Relaxed surfaces of ScC2B2 (Pbam)

Miller indices refer to the conventional cell with roughly a = 5.2 Å, b = 10.1 Å, c = 3.4 Å. A slab's termination, or an adsorbate's site, needn't be the most stable one. Unless it was free, the lattice is the bulk crystal's, which may come from another functional.

A (001) slab with B8C8 beyond the crystal's formula (32 B, 32 C and 12 Sc atoms), relaxed in r2SCAN:
76
Lattice="5.266 0 0 0 10.1713 0 0 0 25.2387" pbc="T T F"
B 2.555 1.952 7.433
B 5.188 3.134 7.433
B 0.078 7.038 7.433
B 2.711 8.219 7.433
C 2.078 0.44 7.484
B 4.496 0.39 7.52
C 4.711 4.645 7.484
B 1.863 4.696 7.52
C 0.555 5.526 7.484
B 3.403 5.476 7.52
C 3.188 9.731 7.484
B 0.77 9.781 7.52
C 4.19 1.946 7.563
C 1.557 3.139 7.563
C 3.709 7.032 7.563
C 1.076 8.225 7.563
Sc 0.716 1.514 9.099
Sc 3.349 3.572 9.099
Sc 1.917 6.599 9.099
Sc 4.55 8.658 9.099
B 4.509 0.359 10.897
C 2.068 0.453 10.9
B 2.561 1.923 10.895
C 4.198 1.942 10.908
C 1.565 3.144 10.908
B 5.194 3.162 10.895
C 4.701 4.633 10.9
B 1.876 4.727 10.897
B 3.391 5.445 10.897
C 0.565 5.539 10.9
B 0.072 7.009 10.895
C 3.701 7.027 10.908
C 1.068 8.23 10.908
B 2.705 8.248 10.895
C 3.198 9.718 10.9
B 0.757 9.812 10.897
Sc 0.721 1.514 12.619
Sc 3.354 3.572 12.619
Sc 1.912 6.6 12.619
Sc 4.545 8.657 12.619
B 4.509 0.359 14.341
C 2.068 0.453 14.339
B 2.561 1.923 14.343
C 4.198 1.942 14.331
C 1.565 3.144 14.331
B 5.194 3.162 14.343
C 4.701 4.633 14.339
B 1.876 4.727 14.341
B 3.391 5.445 14.341
C 0.565 5.539 14.339
B 0.072 7.009 14.343
C 3.701 7.027 14.331
C 1.068 8.23 14.331
B 2.705 8.248 14.343
C 3.198 9.718 14.339
B 0.757 9.812 14.341
Sc 0.716 1.514 16.14
Sc 3.349 3.572 16.14
Sc 1.917 6.599 16.14
Sc 4.55 8.658 16.14
B 4.496 0.39 17.719
C 4.19 1.946 17.676
C 1.557 3.139 17.676
B 1.863 4.696 17.719
B 3.403 5.476 17.719
C 3.709 7.032 17.676
C 1.076 8.225 17.676
B 0.77 9.781 17.719
C 2.078 0.44 17.755
B 2.555 1.952 17.806
B 5.188 3.134 17.806
C 4.711 4.645 17.755
C 0.555 5.526 17.755
B 0.078 7.038 17.806
B 2.711 8.219 17.806
C 3.188 9.731 17.755

A (001) slab with B4C4 beyond the crystal's formula (32 B, 32 C and 14 Sc atoms), relaxed in r2SCAN:
78
Lattice="5.266 0 0 0 10.1713 0 0 0 28.685" pbc="T T F"
Sc 4.606 8.652 7.772
C 2.081 0.458 9.137
B 2.556 1.945 9.145
B 2.691 8.219 9.122
C 3.2 9.71 9.106
B 4.522 0.395 9.161
C 4.19 1.94 9.242
B 5.191 3.13 9.157
C 4.701 4.628 9.212
B 1.87 4.699 9.238
B 3.401 5.441 9.175
C 0.558 5.506 9.233
B 0.101 6.987 9.214
C 3.72 7.029 9.18
C 1.069 8.232 9.181
B 0.774 9.835 9.171
C 1.555 3.136 9.285
Sc 3.351 3.564 10.83
Sc 0.714 1.525 10.87
Sc 1.91 6.597 10.868
Sc 4.534 8.653 10.92
B 4.508 0.361 12.622
C 2.068 0.456 12.625
B 2.563 1.923 12.621
C 4.199 1.94 12.621
C 1.563 3.143 12.623
B 5.195 3.165 12.625
C 4.699 4.63 12.621
B 1.875 4.726 12.616
B 3.389 5.442 12.614
C 0.565 5.537 12.62
B 0.069 7.003 12.618
C 3.699 7.026 12.622
C 1.065 8.23 12.608
B 2.7 8.249 12.61
C 3.197 9.716 12.623
B 0.759 9.814 12.62
Sc 0.733 1.518 14.344
Sc 3.364 3.586 14.342
Sc 1.902 6.586 14.343
Sc 4.533 8.653 14.341
B 4.507 0.358 16.065
C 2.069 0.456 16.062
B 2.566 1.922 16.075
C 4.201 1.941 16.077
C 1.567 3.145 16.063
B 5.197 3.168 16.067
C 4.701 4.634 16.065
B 1.877 4.73 16.071
B 3.391 5.446 16.069
C 0.567 5.541 16.063
B 0.071 7.007 16.06
C 3.703 7.029 16.062
C 1.067 8.232 16.064
B 2.703 8.249 16.064
C 3.199 9.716 16.06
B 0.758 9.81 16.063
Sc 0.732 1.518 17.765
Sc 3.357 3.574 17.817
Sc 4.552 8.647 17.815
Sc 1.916 6.607 17.855
B 3.396 5.473 19.447
C 3.711 7.035 19.4
C 1.076 8.231 19.443
B 4.492 0.337 19.514
C 4.197 1.94 19.504
C 1.546 3.142 19.505
B 5.165 3.185 19.47
B 1.865 4.73 19.51
C 4.708 4.665 19.452
C 0.565 5.543 19.473
B 0.075 7.041 19.528
B 2.71 8.226 19.54
C 3.185 9.713 19.548
B 0.744 9.776 19.524
C 2.066 0.461 19.579
B 2.575 1.952 19.563
Sc 0.66 1.519 20.913

A (001) slab (24 B, 24 C and 12 Sc atoms), relaxed in r2SCAN:
60
Lattice="5.266 0 0 0 10.1713 0 0 0 25.2387" pbc="T T F"
Sc 0.677 1.522 7.661
Sc 4.589 8.649 7.661
C 2.073 0.474 9.143
C 3.194 9.697 9.143
B 4.505 0.361 9.205
B 2.572 1.942 9.15
C 4.206 1.936 9.196
C 1.545 3.134 9.173
B 5.17 3.17 9.194
C 4.698 4.65 9.207
B 1.869 4.721 9.16
C 0.568 5.521 9.207
B 3.397 5.45 9.16
B 0.096 7.001 9.194
C 3.721 7.037 9.173
C 1.06 8.235 9.196
B 2.694 8.229 9.15
B 0.761 9.811 9.205
Sc 0.73 1.515 10.901
Sc 3.355 3.574 10.87
Sc 1.911 6.597 10.87
Sc 4.536 8.656 10.901
B 4.507 0.361 12.619
C 2.069 0.453 12.619
B 2.566 1.924 12.619
C 4.198 1.941 12.619
C 1.566 3.145 12.619
B 5.197 3.167 12.619
C 4.699 4.632 12.619
B 1.876 4.728 12.619
B 3.39 5.444 12.619
C 0.567 5.539 12.619
B 0.069 7.004 12.619
C 3.7 7.027 12.619
C 1.068 8.23 12.619
B 2.7 8.247 12.619
C 3.197 9.718 12.619
B 0.759 9.811 12.619
Sc 0.73 1.515 14.338
Sc 4.536 8.656 14.338
Sc 3.355 3.574 14.369
Sc 1.911 6.597 14.369
B 4.505 0.361 16.034
C 4.206 1.936 16.043
B 5.17 3.17 16.044
C 4.698 4.65 16.032
C 0.568 5.521 16.032
B 0.096 7.001 16.044
C 1.06 8.235 16.043
B 0.761 9.811 16.034
C 2.073 0.474 16.095
B 2.572 1.942 16.089
C 1.545 3.134 16.066
B 1.869 4.721 16.078
B 3.397 5.45 16.078
C 3.721 7.037 16.066
B 2.694 8.229 16.089
C 3.194 9.697 16.095
Sc 0.677 1.522 17.578
Sc 4.589 8.649 17.578

A (001) slab with Sc2 beyond the crystal's formula (24 B, 24 C and 14 Sc atoms), relaxed in r2SCAN:
62
Lattice="5.266 0 0 0 10.1713 0 0 0 25.2387" pbc="T T F"
Sc 0.718 1.539 7.618
Sc 3.374 3.624 7.568
Sc 1.943 6.611 7.665
B 4.502 0.349 9.122
C 2.054 0.459 9.145
C 0.56 5.571 9.139
B 0.052 7.04 9.137
C 3.189 9.734 9.128
B 0.741 9.804 9.131
B 2.567 1.933 9.166
C 4.197 1.953 9.152
C 1.569 3.156 9.191
B 5.194 3.184 9.211
C 4.694 4.638 9.176
B 1.87 4.733 9.187
B 3.384 5.457 9.224
C 3.684 7.031 9.194
C 1.078 8.227 9.157
B 2.718 8.27 9.174
Sc 0.736 1.503 10.898
Sc 3.365 3.572 10.889
Sc 1.908 6.603 10.893
Sc 4.547 8.664 10.877
B 4.509 0.361 12.618
C 2.067 0.454 12.629
B 2.563 1.92 12.631
C 4.199 1.94 12.627
C 1.563 3.143 12.633
B 5.198 3.162 12.633
C 4.702 4.634 12.629
B 1.875 4.724 12.61
B 3.391 5.447 12.629
C 0.565 5.537 12.609
B 0.068 7.009 12.605
C 3.703 7.028 12.605
C 1.067 8.231 12.612
B 2.703 8.251 12.608
C 3.199 9.718 12.61
B 0.757 9.81 12.62
Sc 3.358 3.568 14.346
Sc 1.901 6.6 14.35
Sc 4.53 8.668 14.341
Sc 0.719 1.507 14.362
C 1.582 3.141 16.045
B 1.882 4.714 16.015
B 0.072 6.987 16.028
C 3.698 7.016 16.048
C 2.077 0.437 16.111
B 4.525 0.367 16.108
B 2.548 1.902 16.065
C 4.188 1.945 16.081
B 5.214 3.131 16.102
C 4.706 4.6 16.099
B 3.396 5.438 16.051
C 0.572 5.533 16.062
C 1.069 8.218 16.086
B 2.699 8.238 16.072
C 3.212 9.712 16.094
B 0.764 9.822 16.117
Sc 3.323 3.561 17.574
Sc 4.548 8.632 17.621
Sc 1.892 6.547 17.67
